Relaxed surfaces of La3Ni4Si4 (Immm)

Miller indices refer to the conventional cell with roughly a = 4.1 Å, b = 4.2 Å, c = 23.6 Å. A slab's termination, or an adsorbate's site, needn't be the most stable one. Unless it was free, the lattice is the bulk crystal's, which may come from another functional.

A (114) slab (12 La, 16 Ni and 16 Si atoms), relaxed in RPBE:
44
Lattice="5.9345 0 0 2.8631 13.3081 0 0 0 25.227" pbc="T T F"
Si 7.398 7.022 8.165
Si 2.918 10.783 8.155
La 4.431 8.033 8.326
La 5.817 11.872 8.531
Ni 1.536 1.376 8.793
Ni 7.313 9.198 8.811
La 4.558 2.668 8.912
Ni 6.144 5.293 8.989
Ni 2.817 5.381 9.014
Si 2.834 12.989 9.007
Si 1.581 3.552 9.579
Si 4.495 5.725 10.549
Si 5.856 9.523 10.645
Ni 4.381 0.185 10.74
La 1.502 6.843 11.244
La 2.914 10.611 11.295
Ni 3.045 3.971 11.39
Ni 6.005 3.999 11.386
La 1.514 1.124 11.512
Ni 4.455 7.889 11.606
Si 5.898 11.729 11.711
Si 4.519 2.263 12.012
Si 1.572 4.431 13.215
Si 3.056 8.273 13.516
Ni 4.499 12.114 13.621
La 4.576 5.57 13.715
Ni 3.046 2.723 13.837
Ni 6.02 2.695 13.841
La 6.04 9.391 13.932
La 7.451 13.159 13.983
Ni 1.71 6.509 14.487
Si 3.098 10.479 14.582
Si 1.595 0.969 14.678
Si 4.51 3.142 15.648
Ni 3.274 1.313 16.213
Ni 5.881 1.401 16.238
Si 6.119 7.013 16.22
La 1.532 4.026 16.315
Ni 4.555 5.318 16.434
Ni 7.575 10.804 16.416
La 3.137 8.131 16.696
La 4.523 11.969 16.901
Si 6.036 9.219 17.072
Si 7.49 12.98 17.062

A (114) slab with O added as an adsorbate (24 La, 32 Ni, 1 O and 32 Si atoms), relaxed in RPBE with the first 44 atoms held:
89
Lattice="11.8691 0 0 2.8631 13.3081 0 0 0 25.227" pbc="T T F"
Si 7.398 7.022 6.915
Si 13.333 7.022 6.915
Si 2.918 10.783 6.905
Si 8.852 10.783 6.905
La 4.431 8.033 7.076
La 10.365 8.033 7.076
La 5.817 11.872 7.281
La 11.752 11.872 7.281
Ni 1.536 1.376 7.543
Ni 7.47 1.376 7.543
Ni 7.313 9.198 7.561
Ni 13.248 9.198 7.561
La 4.558 2.668 7.662
La 10.493 2.668 7.662
Ni 6.144 5.293 7.739
Ni 12.079 5.293 7.739
Ni 2.817 5.381 7.764
Ni 8.751 5.381 7.764
Si 2.834 12.989 7.757
Si 8.769 12.989 7.757
Si 1.581 3.552 8.329
Si 7.516 3.552 8.329
Si 4.495 5.725 9.299
Si 10.43 5.725 9.299
Si 5.856 9.523 9.395
Si 11.79 9.523 9.395
Ni 4.381 0.185 9.49
Ni 10.316 0.185 9.49
La 1.502 6.843 9.994
La 7.437 6.843 9.994
La 2.914 10.611 10.045
La 8.849 10.611 10.045
Ni 3.045 3.971 10.14
Ni 6.005 3.999 10.136
Ni 8.979 3.971 10.14
Ni 11.94 3.999 10.136
La 1.514 1.124 10.262
La 7.449 1.124 10.262
Ni 4.455 7.889 10.356
Ni 10.39 7.889 10.356
Si 5.898 11.729 10.461
Si 11.833 11.729 10.461
Si 4.519 2.263 10.762
Si 10.453 2.263 10.762
Si 1.57 4.429 11.964
Si 7.501 4.445 11.966
Si 3.051 8.276 12.271
Si 8.994 8.274 12.258
Ni 4.505 12.112 12.375
Ni 10.43 12.114 12.37
La 4.566 5.574 12.474
La 10.5 5.567 12.463
Ni 3.045 2.719 12.587
Ni 6.017 2.704 12.586
Ni 8.973 2.729 12.584
Ni 11.957 2.695 12.588
La 6.041 9.389 12.666
La 11.972 9.389 12.665
La 7.454 13.158 12.725
La 13.377 13.168 12.727
Ni 1.712 6.508 13.223
Ni 7.609 6.55 13.23
Si 3.088 10.493 13.314
Si 9.032 10.471 13.328
Si 1.592 0.963 13.426
Si 7.52 0.97 13.422
Si 4.508 3.137 14.398
Si 10.445 3.142 14.388
Ni 3.256 1.319 14.967
Ni 9.193 1.329 14.957
Ni 5.874 1.395 14.988
Ni 11.814 1.402 14.988
Si 6.093 6.994 14.988
Si 12.073 7.014 14.965
La 1.534 4.034 15.063
La 7.464 4.036 15.051
Ni 7.552 10.81 15.147
Ni 13.456 10.833 15.114
Ni 4.554 5.293 15.214
Ni 10.53 5.302 15.209
La 9.111 8.098 15.424
La 3.145 8.218 15.528
La 10.44 11.967 15.646
La 4.487 11.909 15.729
Si 11.954 9.227 15.797
Si 7.466 12.981 15.793
Si 13.402 12.997 15.806
Si 6.173 9.196 15.882
O 4.726 9.634 16.673

A (114) slab with O added as an adsorbate (24 La, 32 Ni, 1 O and 32 Si atoms), relaxed in RPBE with the first 44 atoms held:
89
Lattice="11.8691 0 0 2.8631 13.3081 0 0 0 25.227" pbc="T T F"
Si 7.398 7.022 6.915
Si 13.333 7.022 6.915
Si 2.918 10.783 6.905
Si 8.852 10.783 6.905
La 4.431 8.033 7.076
La 10.365 8.033 7.076
La 5.817 11.872 7.281
La 11.752 11.872 7.281
Ni 1.536 1.376 7.543
Ni 7.47 1.376 7.543
Ni 7.313 9.198 7.561
Ni 13.248 9.198 7.561
La 4.558 2.668 7.662
La 10.493 2.668 7.662
Ni 6.144 5.293 7.739
Ni 12.079 5.293 7.739
Ni 2.817 5.381 7.764
Ni 8.751 5.381 7.764
Si 2.834 12.989 7.757
Si 8.769 12.989 7.757
Si 1.581 3.552 8.329
Si 7.516 3.552 8.329
Si 4.495 5.725 9.299
Si 10.43 5.725 9.299
Si 5.856 9.523 9.395
Si 11.79 9.523 9.395
Ni 4.381 0.185 9.49
Ni 10.316 0.185 9.49
La 1.502 6.843 9.994
La 7.437 6.843 9.994
La 2.914 10.611 10.045
La 8.849 10.611 10.045
Ni 3.045 3.971 10.14
Ni 6.005 3.999 10.136
Ni 8.979 3.971 10.14
Ni 11.94 3.999 10.136
La 1.514 1.124 10.262
La 7.449 1.124 10.262
Ni 4.455 7.889 10.356
Ni 10.39 7.889 10.356
Si 5.898 11.729 10.461
Si 11.833 11.729 10.461
Si 4.519 2.263 10.762
Si 10.453 2.263 10.762
Si 1.576 4.428 11.974
Si 7.504 4.431 11.969
Si 3.054 8.255 12.287
Si 8.99 8.284 12.256
La 10.49 5.556 12.447
Ni 4.5 12.1 12.381
Ni 10.415 12.12 12.362
La 4.578 5.544 12.494
Ni 3.058 2.743 12.62
Ni 6.048 2.677 12.56
Ni 8.992 2.718 12.59
Ni 11.96 2.698 12.59
La 6.017 9.362 12.675
La 11.962 9.433 12.673
La 7.446 13.157 12.73
La 13.396 13.154 12.736
Ni 1.586 6.563 13.098
Ni 7.678 6.508 13.19
Si 3.073 10.464 13.333
Si 9.011 10.481 13.325
Si 1.605 0.982 13.436
Si 7.54 0.96 13.419
Si 4.587 3.13 14.388
Si 10.464 3.135 14.403
Si 11.943 7.083 14.831
Si 6.164 6.905 14.937
Ni 3.292 1.327 14.954
Ni 9.206 1.311 14.959
Ni 5.905 1.358 14.993
Ni 11.814 1.382 14.984
La 7.475 4.012 15.085
Ni 10.486 5.321 15.148
La 1.634 4.219 15.242
Ni 7.526 10.778 15.156
Ni 13.495 10.818 15.156
Ni 4.62 5.212 15.394
La 9.06 8.145 15.445
La 3.102 7.888 15.592
La 4.508 11.933 15.634
La 10.445 11.97 15.651
Si 6.035 9.127 15.802
Si 11.964 9.231 15.822
Si 7.465 12.961 15.806
Si 13.413 12.982 15.823
O 2.96 5.712 16.239
